Relaxed structures: Pnma YF3(010) on P-43m Cu3NbS4(110)

3 cells of YF3(010) on 2 of Cu3NbS4(110), with [101] along [1-10]; the film is strained by +2.5% and −1.2% in the plane and +0.0% along its normal. The learned potential PET-MAD placed the film on the substrate, for up to three pairs of terminations. DFT then relaxed up to 6 Å on each side of the interface, with the rest of the substrate held and the rest of the film rigid, and the same atoms of each slab alone.

The interface (30 Cu, 108 F, 10 Nb, 40 S and 36 Y atoms), relaxed in r2SCAN+rVV10:
224
Lattice="0 7.7043 0 -10.8955 0 0 0 0 53.76" pbc="T T F"
S -6.721 4.192 6.708
S -1.273 4.192 6.708
Cu -7.93 5.982 7.147
Cu -2.482 5.982 7.147
Nb -8.159 3.847 8.53
Nb -2.711 3.847 8.53
S -9.537 2.036 8.598
S -4.089 2.036 8.598
Cu -10.883 3.936 8.633
Cu -5.435 3.936 8.633
S -9.496 5.806 8.705
S -4.048 5.806 8.705
Cu -8.23 1.929 10.501
Cu -2.782 1.929 10.501
S -6.861 3.815 10.45
S -1.413 3.815 10.45
S -6.837 0.001 10.568
S -1.389 0.001 10.568
Cu -8.129 5.737 10.557
Cu -2.681 5.737 10.557
Nb -8.172 0 12.45
Cu -5.448 0 12.45
Nb -2.724 0 12.45
Cu 0 0 12.45
S -9.506 1.887 12.45
S -4.059 1.887 12.45
S -9.506 5.817 12.45
S -4.059 5.817 12.45
S -6.837 0 14.337
S -1.389 0 14.337
Cu -8.172 1.926 14.376
Cu -2.724 1.926 14.376
S -6.837 3.852 14.415
S -1.389 3.852 14.415
Cu -8.172 5.778 14.376
Cu -2.724 5.778 14.376
S -9.506 1.965 16.302
S -4.059 1.965 16.302
Nb -8.172 3.852 16.302
Cu -5.448 3.852 16.302
Nb -2.724 3.852 16.302
Cu 0 3.852 16.302
S -9.506 5.74 16.302
S -4.059 5.74 16.302
Cu -8.172 1.926 18.228
Cu -2.724 1.926 18.228
S -6.837 3.852 18.19
S -1.389 3.852 18.19
Cu -8.172 5.778 18.228
Cu -2.724 5.778 18.228
S -6.837 0 18.267
S -1.389 0 18.267
Nb -8.172 0 20.154
Cu -5.448 0 20.154
Nb -2.724 0 20.154
Cu 0 0 20.154
S -9.506 1.887 20.154
S -4.059 1.887 20.154
S -9.506 5.817 20.154
S -4.059 5.817 20.154
S -6.827 0.004 22.037
Cu -8.123 5.748 22.04
S -1.394 7.702 22.045
Cu -8.191 1.929 22.098
Cu -2.799 1.908 22.11
S -6.829 3.839 22.134
S -1.436 3.806 22.104
Cu -2.696 5.743 22.074
Cu -10.867 3.879 23.875
S -9.511 5.811 23.876
S -9.505 2.013 23.99
S -4.109 2.017 24.022
Nb -8.171 3.872 24.031
Cu -5.42 3.94 23.975
S -3.978 5.787 24.005
Nb -2.697 3.812 24.059
Cu -8.062 6.029 25.517
Cu -2.47 5.876 25.645
S -1.196 4.04 25.815
S -6.793 4.193 25.855
F -7.421 6.897 27.234
F -2.456 7.1 27.227
F -10.738 1.471 27.418
F -6.13 1.906 27.44
F -3.721 4.037 27.427
F -9.786 4.805 27.426
F -4.796 0.102 28.531
F -2.107 1.944 28.533
Y -0.213 3.386 28.534
Y -4.335 2.318 28.639
F -8.635 2.839 28.572
Y -7.979 5.057 28.629
Y -7.603 0.889 28.659
F -5.777 4.764 28.683
F -1.395 5.346 28.675
Y -3.808 5.85 28.706
F -9.415 7.17 28.684
Y -0.711 7.599 28.664
F -9.821 4.704 29.947
F -7.131 6.754 29.9
F -2.543 7.301 29.931
F -10.787 1.574 29.952
F -6.182 2.123 29.952
F -3.539 4.03 29.968
F -1.077 3.68 30.75
F -8.352 1.16 30.783
F -3.771 1.705 30.78
F -7.405 4.335 30.766
F -4.679 6.245 30.792
F -0.151 6.901 30.784
Y -10.64 5.024 32.045
F -8.83 6.42 32.048
F -5.886 0.47 32.075
Y -10.22 0.892 32.073
F -1.574 1.285 32.084
Y -7 2.475 32.076
F -9.507 3.047 32.09
Y -2.935 3.425 32.069
F -5.198 3.838 32.081
F -2.245 5.598 32.058
Y -6.583 6.024 32.055
Y -3.364 7.588 32.076
F -8.321 1.097 33.341
F -3.796 1.747 33.343
F -1.057 3.665 33.341
F -7.428 4.315 33.343
F -4.689 6.233 33.341
F -0.164 6.883 33.343
F -10.739 1.525 34.203
F -6.221 2.177 34.203
F -3.475 4.093 34.203
F -9.852 4.745 34.203
F -7.107 6.662 34.203
F -2.589 7.313 34.203
F -5.044 0.236 35.478
Y -7.551 0.817 35.481
F -2.067 1.98 35.48
Y -4.322 2.391 35.48
F -8.676 2.804 35.478
Y -0.287 3.385 35.481
F -5.699 4.548 35.48
Y -7.954 4.959 35.48
F -1.413 5.372 35.478
Y -3.919 5.953 35.481
F -9.331 7.117 35.48
Y -0.691 7.527 35.48
F -10.739 1.525 36.758
F -6.219 2.177 36.759
F -3.475 4.093 36.758
F -9.851 4.745 36.759
F -7.107 6.661 36.758
F -2.587 7.314 36.759
F -8.319 1.093 37.621
F -3.798 1.747 37.62
F -1.055 3.661 37.621
F -7.43 4.315 37.62
F -4.687 6.229 37.621
F -0.167 6.883 37.62
F -5.862 0.468 38.898
Y -10.217 0.884 38.897
F -1.574 1.291 38.898
Y -6.989 2.455 38.897
F -9.493 3.036 38.898
Y -2.953 3.452 38.897
F -5.206 3.859 38.898
Y -10.621 5.023 38.897
F -2.23 5.604 38.898
Y -6.585 6.02 38.897
F -8.838 6.427 38.898
Y -3.357 7.591 38.897
F -8.321 1.097 40.175
F -3.796 1.747 40.177
F -1.057 3.665 40.175
F -7.428 4.315 40.177
F -4.689 6.233 40.175
F -0.164 6.883 40.177
F -10.739 1.525 41.037
F -6.221 2.177 41.037
F -3.475 4.093 41.037
F -9.852 4.745 41.037
F -7.107 6.662 41.037
F -2.589 7.313 41.037
F -5.039 0.234 42.311
Y -7.539 0.81 42.322
F -2.072 1.988 42.309
Y -4.327 2.391 42.322
F -8.671 2.802 42.311
Y -0.275 3.378 42.322
F -5.704 4.556 42.309
Y -7.958 4.959 42.322
F -1.407 5.37 42.311
Y -3.907 5.946 42.322
F -9.335 7.124 42.309
Y -0.695 7.527 42.322
F -10.774 1.521 43.618
F -6.21 2.147 43.618
F -3.511 4.089 43.618
F -9.842 4.715 43.618
F -7.143 6.657 43.618
F -2.578 7.283 43.618
F -8.364 1.13 44.44
F -3.749 1.721 44.439
F -1.1 3.699 44.44
F -7.381 4.289 44.439
F -4.732 6.267 44.44
F -0.117 6.857 44.439
F -5.956 0.513 45.825
Y -10.175 0.823 45.762
F -1.503 1.219 45.826
Y -7.069 2.479 45.761
F -9.588 3.081 45.825
Y -2.911 3.392 45.762
F -5.135 3.787 45.826
Y -10.701 5.047 45.761
F -2.324 5.649 45.825
Y -6.543 5.96 45.762
F -8.767 6.355 45.826
Y -3.438 7.615 45.761
F -8.374 1.209 47.026
F -3.676 1.736 47.026
F -1.111 3.777 47.026
F -7.308 4.304 47.026
F -4.742 6.346 47.026
F -0.044 6.873 47.026

The strained slab of Pnma YF3(010) alone (108 F and 36 Y atoms), relaxed in r2SCAN+rVV10:
144
Lattice="0 7.7043 0 -10.8955 0 0 0 0 33.6" pbc="T T F"
F -10.862 1.541 6.991
F -6.159 2.065 6.991
F -3.599 4.104 6.992
F -9.792 4.636 6.991
F -7.234 6.68 6.99
F -2.527 7.2 6.99
F -4.947 0.188 8.179
Y -7.465 0.794 8.244
F -2.139 2.05 8.182
Y -4.365 2.451 8.244
F -8.583 2.76 8.181
Y -0.197 3.361 8.245
F -5.773 4.627 8.178
Y -7.999 5.027 8.244
F -1.32 5.325 8.181
Y -3.829 5.926 8.244
F -9.405 7.191 8.181
Y -0.736 7.593 8.244
F -10.792 1.551 9.566
F -6.173 2.137 9.565
F -3.531 4.116 9.566
F -9.805 4.705 9.566
F -7.161 6.688 9.566
F -2.542 7.271 9.566
F -8.333 1.128 10.373
F -3.761 1.745 10.374
F -1.069 3.694 10.373
F -7.392 4.315 10.373
F -4.701 6.261 10.374
F -0.13 6.883 10.374
F -5.877 0.468 11.685
Y -10.209 0.874 11.677
F -1.569 1.274 11.686
Y -7.006 2.462 11.677
F -9.509 3.037 11.684
Y -2.945 3.441 11.677
F -5.2 3.841 11.686
Y -10.638 5.03 11.677
F -2.245 5.604 11.684
Y -6.577 6.01 11.677
F -8.832 6.41 11.686
Y -3.374 7.597 11.677
F -8.321 1.094 12.953
F -3.796 1.744 12.955
F -1.058 3.662 12.953
F -7.428 4.312 12.955
F -4.689 6.23 12.953
F -0.164 6.88 12.955
F -10.739 1.523 13.814
F -6.221 2.174 13.814
F -3.475 4.091 13.814
F -9.853 4.742 13.814
F -7.107 6.659 13.814
F -2.589 7.31 13.814
F -5.045 0.233 15.089
Y -7.551 0.814 15.092
F -2.067 1.978 15.091
Y -4.323 2.389 15.092
F -8.676 2.802 15.089
Y -0.287 3.382 15.092
F -5.699 4.546 15.091
Y -7.954 4.957 15.092
F -1.413 5.37 15.089
Y -3.919 5.95 15.092
F -9.331 7.114 15.091
Y -0.691 7.525 15.092
F -10.739 1.522 16.369
F -6.219 2.174 16.37
F -3.476 4.09 16.369
F -9.851 4.743 16.37
F -7.108 6.658 16.369
F -2.587 7.311 16.37
F -8.319 1.09 17.232
F -3.799 1.744 17.231
F -1.055 3.658 17.232
F -7.43 4.312 17.231
F -4.687 6.226 17.232
F -0.167 6.88 17.231
F -5.862 0.465 18.51
Y -10.217 0.881 18.509
F -1.575 1.288 18.51
Y -6.989 2.452 18.508
F -9.494 3.034 18.51
Y -2.953 3.449 18.509
F -5.206 3.856 18.51
Y -10.621 5.021 18.508
F -2.23 5.602 18.51
Y -6.585 6.017 18.509
F -8.838 6.424 18.51
Y -3.357 7.589 18.508
F -8.321 1.094 19.787
F -3.796 1.744 19.789
F -1.058 3.662 19.787
F -7.428 4.312 19.789
F -4.689 6.23 19.787
F -0.164 6.88 19.789
F -10.739 1.523 20.648
F -6.221 2.174 20.648
F -3.475 4.091 20.648
F -9.853 4.742 20.648
F -7.107 6.659 20.648
F -2.589 7.31 20.648
F -5.039 0.231 21.923
Y -7.539 0.807 21.934
F -2.072 1.985 21.92
Y -4.327 2.388 21.933
F -8.671 2.799 21.923
Y -0.276 3.375 21.934
F -5.704 4.553 21.92
Y -7.958 4.957 21.933
F -1.407 5.367 21.923
Y -3.907 5.943 21.934
F -9.335 7.121 21.92
Y -0.695 7.525 21.933
F -10.774 1.518 23.229
F -6.21 2.144 23.23
F -3.511 4.086 23.229
F -9.842 4.712 23.23
F -7.143 6.654 23.229
F -2.578 7.28 23.23
F -8.364 1.128 24.051
F -3.749 1.718 24.05
F -1.1 3.696 24.051
F -7.381 4.286 24.05
F -4.732 6.264 24.051
F -0.117 6.854 24.05
F -5.956 0.51 25.436
Y -10.175 0.821 25.373
F -1.503 1.216 25.437
Y -7.07 2.476 25.372
F -9.588 3.078 25.436
Y -2.911 3.389 25.373
F -5.135 3.784 25.437
Y -10.701 5.044 25.372
F -2.324 5.646 25.436
Y -6.543 5.957 25.373
F -8.767 6.352 25.437
Y -3.438 7.612 25.372
F -8.374 1.207 26.638
F -3.676 1.734 26.638
F -1.111 3.775 26.638
F -7.308 4.302 26.638
F -4.743 6.343 26.638
F -0.045 6.87 26.638
